Relaxed surfaces of YNi3Zn9 (C2/m)

Miller indices refer to the conventional cell with roughly a = 5.0 Å, b = 12.4 Å, c = 6.6 Å, beta = 111.7°. A slab's termination, or an adsorbate's site, needn't be the most stable one. Unless it was free, the lattice is the bulk crystal's, which may come from another functional.

A (001) slab (12 Ni, 4 Y and 36 Zn atoms), relaxed in RPBE:
52
Lattice="5.0719 0 0 0 12.4786 0 0 0 27.7351" pbc="T T F"
Zn 1.222 6.239 7.726
Ni 3.616 6.239 8.136
Zn 2.565 3.966 8.703
Zn 2.565 8.513 8.703
Zn 0.008 2.178 8.762
Zn 0.008 10.301 8.762
Zn 2.557 1.284 9.349
Zn 2.557 11.194 9.349
Zn 5.061 4.764 9.435
Zn 5.061 7.715 9.435
Ni 1.287 3.029 10.746
Y 2.579 6.239 10.709
Ni 1.287 9.45 10.746
Y 0.005 0 10.785
Ni 3.806 3.041 10.778
Ni 3.806 9.437 10.778
Zn 0.067 4.786 12.083
Zn 0.067 7.693 12.083
Zn 2.559 1.37 12.152
Zn 2.559 11.109 12.152
Zn 2.513 4.037 12.833
Zn 2.513 8.442 12.833
Zn 5.017 2.172 12.893
Zn 5.017 10.307 12.893
Ni 1.322 6.239 13.793
Zn 3.862 6.239 13.792
Zn 1.288 0 13.943
Ni 3.827 0 13.942
Zn 0.133 4.067 14.842
Zn 0.133 8.411 14.842
Zn 2.637 2.203 14.902
Zn 2.637 10.276 14.902
Zn 2.59 4.87 15.583
Zn 2.59 7.609 15.583
Zn 0.011 1.454 15.652
Zn 0.011 11.025 15.652
Y 0.073 6.239 16.95
Y 2.571 0 17.026
Ni 1.344 3.198 16.957
Ni 3.863 3.211 16.989
Ni 1.344 9.281 16.957
Ni 3.863 9.268 16.989
Zn 0.089 1.476 18.3
Zn 0.089 11.003 18.3
Zn 2.593 4.955 18.386
Zn 2.593 7.523 18.386
Zn 2.585 2.274 19.032
Zn 0.07 4.062 18.973
Zn 0.07 8.417 18.973
Zn 2.585 10.205 19.032
Ni 1.534 0 19.599
Zn 3.928 0 20.01

A (001) slab with H added as an adsorbate (1 H, 12 Ni, 4 Y and 36 Zn atoms), relaxed in RPBE with the first 36 atoms held:
53
Lattice="5.0719 0 0 0 12.4786 0 0 0 27.7351" pbc="T T F"
Zn 1.222 6.239 6.476
Ni 3.616 6.239 6.886
Zn 0.008 2.178 7.512
Zn 2.565 3.966 7.453
Zn 2.565 8.513 7.453
Zn 0.008 10.301 7.512
Zn 2.557 1.284 8.099
Zn 2.557 11.194 8.099
Zn 5.061 4.764 8.185
Zn 5.061 7.715 8.185
Y 0.005 0 9.535
Ni 1.287 3.029 9.496
Ni 3.806 3.041 9.528
Y 2.579 6.239 9.459
Ni 3.806 9.437 9.528
Ni 1.287 9.45 9.496
Zn 0.067 4.786 10.833
Zn 0.067 7.693 10.833
Zn 2.559 1.37 10.902
Zn 2.559 11.109 10.902
Zn 5.017 2.172 11.643
Zn 2.513 4.037 11.583
Zn 2.513 8.442 11.583
Zn 5.017 10.307 11.643
Ni 1.322 6.239 12.543
Zn 3.862 6.239 12.542
Zn 1.288 0 12.693
Ni 3.827 0 12.692
Zn 0.133 4.067 13.592
Zn 0.133 8.411 13.592
Zn 2.637 2.203 13.652
Zn 2.637 10.276 13.652
Zn 2.59 4.87 14.333
Zn 2.59 7.609 14.333
Zn 0.011 1.454 14.402
Zn 0.011 11.025 14.402
Ni 1.347 3.178 15.722
Y 0.072 6.239 15.708
Ni 1.347 9.3 15.722
Y 2.603 0 15.795
Ni 3.847 3.186 15.751
Ni 3.847 9.292 15.751
Zn 0.074 1.43 17.023
Zn 0.074 11.048 17.023
Zn 2.592 4.945 17.134
Zn 2.592 7.534 17.134
Zn 0.066 4.041 17.711
Zn 0.066 8.438 17.711
Zn 2.562 2.212 17.805
Zn 2.562 10.266 17.805
Ni 1.429 0 18.493
Zn 3.897 0 18.919
H 0.331 0 19.776

A (001) slab with H added as an adsorbate (1 H, 12 Ni, 4 Y and 36 Zn atoms), relaxed in RPBE with the first 36 atoms held:
53
Lattice="5.0719 0 0 0 12.4786 0 0 0 27.7351" pbc="T T F"
Zn 1.222 6.239 6.476
Ni 3.616 6.239 6.886
Zn 0.008 2.178 7.512
Zn 2.565 3.966 7.453
Zn 2.565 8.513 7.453
Zn 0.008 10.301 7.512
Zn 2.557 1.284 8.099
Zn 2.557 11.194 8.099
Zn 5.061 4.764 8.185
Zn 5.061 7.715 8.185
Y 0.005 0 9.535
Ni 1.287 3.029 9.496
Ni 3.806 3.041 9.528
Y 2.579 6.239 9.459
Ni 3.806 9.437 9.528
Ni 1.287 9.45 9.496
Zn 0.067 4.786 10.833
Zn 0.067 7.693 10.833
Zn 2.559 1.37 10.902
Zn 2.559 11.109 10.902
Zn 5.017 2.172 11.643
Zn 2.513 4.037 11.583
Zn 2.513 8.442 11.583
Zn 5.017 10.307 11.643
Ni 1.322 6.239 12.543
Zn 3.862 6.239 12.542
Zn 1.288 0 12.693
Ni 3.827 0 12.692
Zn 0.133 4.067 13.592
Zn 0.133 8.411 13.592
Zn 2.637 2.203 13.652
Zn 2.637 10.276 13.652
Zn 2.59 4.87 14.333
Zn 2.59 7.609 14.333
Zn 0.011 1.454 14.402
Zn 0.011 11.025 14.402
Ni 1.351 3.178 15.706
Ni 3.871 3.164 15.722
Ni 1.347 9.317 15.664
Ni 3.847 9.279 15.732
Y 2.576 0.014 15.769
Y 0.096 6.252 15.794
Zn 0.095 1.429 17.04
Zn 2.657 4.89 17.113
Zn 2.614 7.503 17.091
Zn 0.103 10.99 17.058
Zn 0.079 3.972 17.731
Zn 0.016 8.5 17.715
Zn 2.584 2.258 17.803
Zn 2.595 10.206 17.771
H 0.896 6.968 17.858
Ni 1.548 12.473 18.359
Zn 3.939 12.46 18.765

A (001) slab with H added as an adsorbate (1 H, 12 Ni, 4 Y and 36 Zn atoms), relaxed in RPBE with the first 36 atoms held:
53
Lattice="5.0719 0 0 0 12.4786 0 0 0 27.7351" pbc="T T F"
Zn 1.222 6.239 6.476
Ni 3.616 6.239 6.886
Zn 0.008 2.178 7.512
Zn 2.565 3.966 7.453
Zn 2.565 8.513 7.453
Zn 0.008 10.301 7.512
Zn 2.557 1.284 8.099
Zn 2.557 11.194 8.099
Zn 5.061 4.764 8.185
Zn 5.061 7.715 8.185
Y 0.005 0 9.535
Ni 1.287 3.029 9.496
Ni 3.806 3.041 9.528
Y 2.579 6.239 9.459
Ni 3.806 9.437 9.528
Ni 1.287 9.45 9.496
Zn 0.067 4.786 10.833
Zn 0.067 7.693 10.833
Zn 2.559 1.37 10.902
Zn 2.559 11.109 10.902
Zn 5.017 2.172 11.643
Zn 2.513 4.037 11.583
Zn 2.513 8.442 11.583
Zn 5.017 10.307 11.643
Ni 1.322 6.239 12.543
Zn 3.862 6.239 12.542
Zn 1.288 0 12.693
Ni 3.827 0 12.692
Zn 0.133 4.067 13.592
Zn 0.133 8.411 13.592
Zn 2.637 2.203 13.652
Zn 2.637 10.276 13.652
Zn 2.59 4.87 14.333
Zn 2.59 7.609 14.333
Zn 0.011 1.454 14.402
Zn 0.011 11.025 14.402
Ni 1.336 3.199 15.71
Ni 3.877 3.207 15.739
Y 0.068 6.239 15.71
Ni 1.336 9.28 15.71
Ni 3.877 9.272 15.739
Y 2.566 0 15.79
Zn 2.598 4.933 17.045
Zn 2.598 7.546 17.045
Zn 0.094 1.544 17.105
Zn 0.094 10.934 17.105
Zn 0.062 4.183 17.717
Zn 0.062 8.296 17.717
Zn 2.591 2.281 17.785
Zn 2.591 10.197 17.785
H 0.094 6.239 17.932
Ni 1.523 0 18.333
Zn 3.924 0 18.735

A (001) slab with CH3 added as an adsorbate (1 C, 3 H, 12 Ni, 4 Y and 36 Zn atoms), relaxed in RPBE with the first 36 atoms held:
56
Lattice="5.0719 0 0 0 12.4786 0 0 0 27.7351" pbc="T T F"
Zn 1.222 6.239 6.476
Ni 3.616 6.239 6.886
Zn 0.008 2.178 7.512
Zn 2.565 3.966 7.453
Zn 2.565 8.513 7.453
Zn 0.008 10.301 7.512
Zn 2.557 1.284 8.099
Zn 2.557 11.194 8.099
Zn 5.061 4.764 8.185
Zn 5.061 7.715 8.185
Y 0.005 0 9.535
Ni 1.287 3.029 9.496
Ni 3.806 3.041 9.528
Y 2.579 6.239 9.459
Ni 3.806 9.437 9.528
Ni 1.287 9.45 9.496
Zn 0.067 4.786 10.833
Zn 0.067 7.693 10.833
Zn 2.559 1.37 10.902
Zn 2.559 11.109 10.902
Zn 5.017 2.172 11.643
Zn 2.513 4.037 11.583
Zn 2.513 8.442 11.583
Zn 5.017 10.307 11.643
Ni 1.322 6.239 12.543
Zn 3.862 6.239 12.542
Zn 1.288 0 12.693
Ni 3.827 0 12.692
Zn 0.133 4.067 13.592
Zn 0.133 8.411 13.592
Zn 2.637 2.203 13.652
Zn 2.637 10.276 13.652
Zn 2.59 4.87 14.333
Zn 2.59 7.609 14.333
Zn 0.011 1.454 14.402
Zn 0.011 11.025 14.402
Ni 1.346 3.182 15.714
Ni 3.854 3.195 15.743
Y 0.071 6.239 15.707
Ni 1.346 9.297 15.714
Ni 3.854 9.284 15.743
Y 2.6 0 15.82
Zn 0.075 1.424 17.027
Zn 0.075 11.055 17.027
Zn 2.593 4.948 17.132
Zn 2.593 7.53 17.132
Zn 0.07 4.037 17.708
Zn 0.07 8.441 17.708
Zn 2.579 2.229 17.782
Zn 2.579 10.25 17.782
Ni 1.504 0 18.427
Zn 3.946 0 18.957
H 1.256 0 20.424
C 0.141 0 20.554
H 4.989 0.899 21.145
H 4.989 11.58 21.145
